Relaxed structures from a DFT study of these cases:
- N in place of one Ti atom 0.2 Å below the Si/Ti-terminated Ti5Si3(0001) surface
- N in place of one Ti atom 1.1 Å below the Si/Ti-terminated Ti5Si3(0001) surface
- N in place of one Ti atom 3.8 Å below the Si/Ti-terminated Ti5Si3(0001) surface
- N in place of one Ti atom 5.1 Å below the Si/Ti-terminated Ti5Si3(0001) surface

They can include metastable forms, forms that only their symmetry keeps from distorting, and reference structures, such as a clean host or a free molecule. Many lattices were held, and may come from another functional. Learned potentials proposed many of the starting structures, and made any amorphous part.

A slab (1 N, 18 Si and 27 Ti atoms), relaxed in rev-vdW-DF2 with the first 16 atoms held:
46
Lattice="7.4436 0 0 -3.7218 6.4463 0 0 0 26.3" pbc="T T F"
Si 2.915 0 5.5
Ti 5.585 0 5.5
Ti 0.929 1.609 5.5
Si -1.458 2.524 5.5
Si 2.264 3.922 5.5
Ti -2.793 4.837 5.5
Ti 3.722 2.149 6.776
Ti 0 4.298 6.776
Ti 1.858 0 8.052
Si 4.529 0 8.052
Ti -0.929 1.609 8.052
Si 1.458 2.524 8.052
Si -2.264 3.922 8.052
Ti 2.793 4.837 8.052
Ti 3.722 2.149 9.328
Ti 0 4.298 9.328
Si 2.918 0 10.585
Ti 5.597 0 10.62
Ti 0.921 1.6 10.594
Si 5.981 2.531 10.609
Si 2.259 3.915 10.609
Ti 4.642 4.846 10.594
Ti 3.719 2.142 11.876
Ti -0.003 4.305 11.876
Ti 1.834 0 13.094
Si 4.499 0 13.211
Ti 6.5 1.603 13.163
Si 1.447 2.514 13.152
Si 5.168 3.932 13.152
Ti 2.778 4.843 13.163
Ti 3.725 2.194 14.428
Ti 0.003 4.253 14.428
Si 2.962 0 15.552
Ti 5.616 0 15.694
Ti 0.848 1.499 15.703
Ti 4.57 4.947 15.704
Si 5.916 2.63 15.804
Si 2.194 3.816 15.804
N 7.394 0 16.825
Ti 3.711 1.895 17.162
Ti -0.011 4.551 17.162
Ti -0.739 1.485 18.01
Si 1.527 2.775 18.035
Si 5.249 3.672 18.035
Ti 2.983 4.961 18.01
Si 4.748 0 18.487

A slab (1 N, 18 Si and 27 Ti atoms), relaxed in rev-vdW-DF2 with the first 16 atoms held:
46
Lattice="7.4436 0 0 -3.7218 6.4463 0 0 0 26.3" pbc="T T F"
Si 2.915 0 5.5
Ti 5.585 0 5.5
Ti 0.929 1.609 5.5
Si -1.458 2.524 5.5
Si 2.264 3.922 5.5
Ti -2.793 4.837 5.5
Ti 3.722 2.149 6.776
Ti 0 4.298 6.776
Ti 1.858 0 8.052
Si 4.529 0 8.052
Ti -0.929 1.609 8.052
Si 1.458 2.524 8.052
Si -2.264 3.922 8.052
Ti 2.793 4.837 8.052
Ti 3.722 2.149 9.328
Ti 0 4.298 9.328
Ti 5.643 0.031 10.528
Ti 0.948 1.577 10.6
Si -1.436 2.565 10.613
Si 2.236 3.94 10.593
Ti -2.797 4.843 10.584
Si -0.763 6.405 10.64
Ti 3.674 2.198 11.822
Ti 0.094 4.286 12.139
Si 4.547 0.142 12.962
Ti -0.88 1.575 13.067
Ti 2.861 4.835 13.076
Ti -1.911 6.389 13.119
Si 1.462 2.41 13.202
Si 5.215 3.837 13.196
N 0.969 5.004 13.806
Ti 3.653 2.064 14.396
Ti 1.686 6.214 15.422
Si 5.916 2.403 15.526
Ti 0.816 1.384 15.61
Si 2.151 3.648 15.676
Ti 4.513 4.745 15.692
Si -0.881 6.328 15.671
Ti -0.139 4.116 16.951
Ti 3.728 2.05 17.113
Ti 6.465 1.419 17.903
Ti 2.731 4.702 17.962
Si 1.375 2.388 18.128
Ti -1.895 6.33 18.054
Si 0.761 6.27 18.075
Si 5.108 3.85 18.292

A slab (1 N, 18 Si and 27 Ti atoms), relaxed in rev-vdW-DF2 with the first 16 atoms held:
46
Lattice="7.4436 0 0 -3.7218 6.4463 0 0 0 26.3" pbc="T T F"
Si 2.915 0 5.5
Ti 5.585 0 5.5
Ti 0.929 1.609 5.5
Si -1.458 2.524 5.5
Si 2.264 3.922 5.5
Ti -2.793 4.837 5.5
Ti 3.722 2.149 6.776
Ti 0 4.298 6.776
Ti 1.858 0 8.052
Si 4.529 0 8.052
Ti -0.929 1.609 8.052
Si 1.458 2.524 8.052
Si -2.264 3.922 8.052
Ti 2.793 4.837 8.052
Ti 3.722 2.149 9.328
Ti 0 4.298 9.328
Ti 0.903 1.564 10.502
Si -1.454 2.537 10.583
Ti 4.616 4.842 10.61
Si -0.814 6.423 10.58
Ti 1.879 6.44 10.619
Si 2.224 3.894 10.687
Ti 3.777 2.101 11.863
Ti -0.07 4.339 11.994
Si 1.418 2.404 12.915
Ti 6.471 1.528 13.076
Ti -1.939 6.413 13.087
Si 5.182 3.896 13.256
Ti 2.725 4.729 13.312
Si 0.745 6.425 13.301
Ti 3.647 2.24 14.438
N 1.75 3.316 14.439
Ti 1.008 1.747 15.514
Si -1.442 2.718 15.544
Si 3.012 0.065 15.57
Ti -2.786 5.022 15.72
Ti 5.709 0.182 15.765
Si 2.362 4.091 15.919
Ti -0.076 4.462 17.08
Ti 3.846 2.234 17.165
Ti 1.863 0.134 17.971
Ti -0.902 1.727 17.996
Si 1.472 2.652 18.085
Ti 2.793 4.934 18.203
Si 4.582 0.108 18.332
Si -2.255 4.099 18.345

A slab (1 N, 18 Si and 27 Ti atoms), relaxed in rev-vdW-DF2 with the first 16 atoms held:
46
Lattice="7.4436 0 0 -3.7218 6.4463 0 0 0 26.3" pbc="T T F"
Si 2.915 0 5.5
Ti 5.585 0 5.5
Ti 0.929 1.609 5.5
Si -1.458 2.524 5.5
Si 2.264 3.922 5.5
Ti -2.793 4.837 5.5
Ti 3.722 2.149 6.776
Ti 0 4.298 6.776
Ti 1.858 0 8.052
Si 4.529 0 8.052
Ti -0.929 1.609 8.052
Si 1.458 2.524 8.052
Si -2.264 3.922 8.052
Ti 2.793 4.837 8.052
Ti 3.722 2.149 9.328
Ti 0 4.298 9.328
Si 2.982 0 10.575
Ti 5.637 0 10.623
Si -1.489 2.591 10.591
Si 2.233 3.856 10.591
Ti 0.867 1.478 10.696
Ti -2.855 4.968 10.696
N 7.361 0 11.799
Ti 3.752 2.157 11.885
Ti 0.03 4.289 11.885
Si 4.497 0 13.147
Ti -0.835 1.482 13.108
Ti 2.887 4.964 13.108
Si 1.528 2.59 13.211
Si -2.193 3.857 13.213
Ti 3.735 2.09 14.472
Ti 0.015 4.356 14.472
Ti 5.665 0 15.665
Si -1.438 2.547 15.676
Si 2.284 3.899 15.679
Ti 0.945 1.566 15.765
Ti -2.777 4.88 15.769
Si 3.02 0 15.861
Ti 3.773 2.21 17.18
Ti 0.045 4.237 17.18
Ti -0.892 1.609 18.088
Ti 2.829 4.836 18.09
Ti 1.944 0.001 18.209
Si 4.587 0 18.211
Si 1.486 2.481 18.335
Si -2.237 3.968 18.343

A slab (1 N, 18 Si and 27 Ti atoms), relaxed in rev-vdW-DF2 with the first 16 atoms held:
46
Lattice="7.4436 0 0 -3.7218 6.4463 0 0 0 26.3" pbc="T T F"
Si 2.915 0 5.5
Ti 5.585 0 5.5
Ti 0.929 1.609 5.5
Si -1.458 2.524 5.5
Si 2.264 3.922 5.5
Ti -2.793 4.837 5.5
Ti 3.722 2.149 6.776
Ti 0 4.298 6.776
Ti 1.858 0 8.052
Si 4.529 0 8.052
Ti -0.929 1.609 8.052
Si 1.458 2.524 8.052
Si -2.264 3.922 8.052
Ti 2.793 4.837 8.052
Ti 3.722 2.149 9.328
Ti 0 4.298 9.328
Si 2.933 0 10.595
Ti 5.607 0 10.608
Ti 0.913 1.586 10.579
Si 5.977 2.526 10.623
Si 2.255 3.92 10.623
Ti 4.634 4.861 10.579
Ti 3.718 2.151 11.877
Ti -0.004 4.296 11.877
Si 4.472 0 13.114
Ti 6.578 1.486 13.221
Si 1.501 2.587 13.175
Si -2.221 3.86 13.176
Ti 2.856 4.961 13.221
N 7.328 0 14.535
Ti 3.719 2.111 14.461
Ti -0.002 4.335 14.461
Ti 0.842 1.471 15.636
Ti 4.563 4.976 15.637
Ti 5.626 0 15.692
Si 5.923 2.614 15.725
Si 2.201 3.833 15.727
Si 2.985 0.001 15.838
Ti 3.712 2.183 17.183
Ti -0.013 4.265 17.183
Ti 6.475 1.614 18.101
Ti 2.752 4.833 18.102
Ti 1.859 0.001 18.166
Si 4.523 0 18.241
Si 1.412 2.472 18.259
Si 5.133 3.977 18.262
